Relaxed crystal structures

CaYZn10 (Pmmm), relaxed in r2SCAN:
{"group": "Pmmm", "cell": {"a": 4.155, "b": 5.29, "c": 9.158}, "sites": [["Ca", "1a", 0, 0, 0], ["Y", "1g", 0, 0.5, 0.5], ["Zn", "1d", 0.5, 0, 0.5], ["Zn", "1f", 0.5, 0.5, 0], ["Zn", "2q", 0, 0, 0.3316], ["Zn", "2r", 0, 0.5, 0.1656], ["Zn", "4v", 0.5, 0.2545, 0.2556]]}

Y6Zn23 (Fm-3m), relaxed in r2SCAN:
{"group": "Fm-3m", "cell": {"a": 12.565}, "sites": [["Y", "24e", 0.2915, 0, 0], ["Zn", "4a", 0, 0, 0], ["Zn", "24d", 0, 0.25, 0.25], ["Zn", "32f", 0.1239, 0.1239, 0.1239], ["Zn", "32f", 0.3277, 0.3277, 0.3277]]}
